Relaxed structures from a DFT study of the aqueous cleavage of the Si-Si bond of SiH2(SiH3)-SiH3 (a cluster model of silicon) by water (helped by ethylenediamine); 3 further explicit waters

They can include metastable forms and fragments. Learned potentials proposed many of the starting structures.

The reactants' complex (2 C, 24 H, 2 N, 4 O and 3 Si atoms, singlet), relaxed in B3LYP-D4 in a continuum of water:
35
pbc="F F F"
Si -0.211 -2.076 2.367
Si 0.873 -0.016 2.066
Si 3.166 -0.322 1.674
O 1.726 1.458 -1.489
N 1.079 -1.178 -1.91
C -0.224 -1.585 -2.46
C -1.373 -1.21 -1.527
N -1.606 0.226 -1.349
O -0.1 3.458 -0.763
O -3.097 0.739 0.848
O -1.706 2.996 1.51
H -1.688 -1.898 2.369
H 0.193 -2.688 3.661
H 0.147 -3.016 1.273
H 0.269 0.699 0.919
H 0.678 0.819 3.284
H 3.857 0.977 1.465
H 3.368 -1.166 0.467
H 3.798 -1.008 2.833
H 2.114 1.749 -2.328
H 1.449 0.5 -1.649
H 1.826 -1.453 -2.552
H 1.261 -1.69 -1.043
H -0.361 -1.084 -3.434
H -0.269 -2.675 -2.645
H -1.188 -1.658 -0.536
H -2.301 -1.665 -1.906
H -1.938 0.644 -2.221
H -0.735 0.706 -1.117
H 0.494 2.698 -0.954
H -0.605 3.219 0.045
H -2.577 0.52 0.001
H -2.925 -0.001 1.449
H -1.18 2.819 2.304
H -2.214 2.16 1.347

The products' complex (2 C, 24 H, 2 N, 4 O and 3 Si atoms, singlet), relaxed in B3LYP-D4 in a continuum of water:
35
pbc="F F F"
Si 1.873 -1.568 2.355
Si 2.232 -1.378 0.028
Si -1.609 -3.237 -0.809
O -0.865 -0.011 -2.078
N -2.474 0.662 0.11
C -1.682 0.51 1.336
C -0.754 1.687 1.588
N 0.208 1.923 0.477
O 1.432 -0.148 -0.643
O 2.567 1.722 -2.125
O -0.081 2.631 -2.509
H 2.753 -2.613 2.954
H 2.173 -0.285 3.055
H 0.468 -1.927 2.698
H 1.885 -2.705 -0.577
H 3.717 -1.25 -0.147
H -0.771 -3.336 -2.027
H -1.87 -4.604 -0.288
H -0.91 -2.449 0.23
H -0.011 -0.185 -1.602
H 0.886 2.475 -2.426
H -3.005 1.536 0.131
H -3.166 -0.088 0.055
H -1.091 -0.415 1.253
H -2.31 0.409 2.24
H -0.166 1.494 2.495
H -1.324 2.616 1.739
H -0.242 2.309 -0.367
H 0.921 2.604 0.759
H 0.72 1.033 0.144
H 2.202 0.98 -1.552
H -1.486 0.244 -1.34
H 3.129 2.244 -1.535
H -2.904 -2.593 -1.139
H -0.445 1.714 -2.481

An intermediate (2 C, 24 H, 2 N, 4 O and 3 Si atoms, singlet), relaxed in B3LYP-D4 in a continuum of water:
35
pbc="F F F"
Si -2.831 0.445 0.861
Si -1.409 -0.935 2.121
Si 0.545 -0.004 3.035
O 3.561 0.144 -0.148
N 0.864 -0.207 -1.309
C 0.413 1.181 -1.593
C 0.576 2.112 -0.401
N 1.986 2.385 -0.091
O -1.975 -2.492 -1.541
O -0.582 -1.635 0.572
O -0.013 -1.995 -3.381
H -2.726 1.842 1.377
H -2.642 0.529 -0.618
H -4.254 0.04 1.073
H -1.81 -2.319 2.538
H -2.154 -0.317 3.395
H 0.777 -0.515 4.421
H 1.83 -0.214 2.3
H 0.386 1.475 3.172
H 3.039 0.999 -0.037
H 3.486 -0.303 0.709
H 1.865 -0.243 -1.044
H 0.713 -0.814 -2.141
H -0.645 1.127 -1.879
H 0.984 1.552 -2.458
H 0.106 1.66 0.486
H 0.009 3.034 -0.623
H 2.055 2.888 0.796
H 2.385 3.006 -0.8
H -1.496 -2.205 -0.709
H -2.197 -3.424 -1.4
H 0.313 -0.656 -0.526
H 0.025 -2.362 0.787
H -0.406 -1.55 -4.146
H -0.778 -2.229 -2.795

An intermediate (2 C, 24 H, 2 N, 4 O and 3 Si atoms, singlet), relaxed in B3LYP-D4 in a continuum of water:
35
pbc="F F F"
Si -0.346 1.032 4.061
Si 0.135 2.353 2.173
Si 1.843 -0.582 -3.127
O -2.611 1.505 -2.438
N 1.674 -0.793 0.874
C 0.913 -1.957 0.385
C -0.507 -1.997 0.93
N -1.368 -0.934 0.337
O -1.521 -1.062 -2.456
O -0.008 2.022 -1.843
O 0.282 1.397 0.828
H -0.526 1.875 5.273
H 0.76 0.069 4.319
H -1.593 0.25 3.838
H -0.97 3.31 1.912
H 1.377 3.141 2.409
H 1.988 -2.083 -3.371
H 2.942 -0.468 -2.071
H 2.674 -0.119 -4.32
H -2.835 1.929 -3.28
H -1.685 1.8 -2.235
H 2.534 -0.69 0.331
H 1.96 -0.944 1.845
H 1.404 -2.904 0.661
H 0.885 -1.913 -0.714
H -0.97 -2.963 0.687
H -0.519 -1.871 2.022
H -0.989 0.014 0.529
H -1.442 -1.032 -0.711
H -2.006 -0.211 -2.573
H -0.586 -0.836 -2.698
H 0.097 1.853 -0.877
H 0.415 1.233 -2.269
H -2.317 -0.971 0.724
H 0.916 0.548 0.846

An intermediate (2 C, 24 H, 2 N, 4 O and 3 Si atoms, singlet), relaxed in B3LYP-D4 in a continuum of water:
35
pbc="F F F"
Si 2.444 2.317 2.494
Si 1.328 2.745 0.459
Si -0.723 -2.006 -2.989
O -3.523 1.41 -0.694
N 1.827 -0.958 -0.166
C 0.904 -1.933 0.482
C 0.277 -1.388 1.753
N -0.736 -0.338 1.463
O -2.775 -1.251 -0.275
O -1.178 1.296 -2.043
O 0.621 1.397 -0.095
H 3.129 3.523 3.042
H 3.478 1.255 2.323
H 1.493 1.831 3.535
H 0.343 3.846 0.7
H 2.331 3.306 -0.501
H 0.804 -1.935 -2.897
H -0.813 -2.073 -4.511
H -0.839 -3.506 -2.729
H -4.242 1.59 -1.317
H -2.688 1.46 -1.235
H 2.077 -1.272 -1.112
H 2.699 -0.865 0.369
H 1.473 -2.842 0.717
H 0.129 -2.191 -0.252
H -0.223 -2.212 2.279
H 1.036 -0.96 2.423
H -0.296 0.467 0.922
H -1.521 -0.716 0.876
H -3.188 -0.368 -0.419
H -2.24 -1.396 -1.097
H -0.484 1.37 -1.324
H -1.174 0.337 -2.279
H -1.136 0.033 2.331
H 1.389 0.029 -0.236
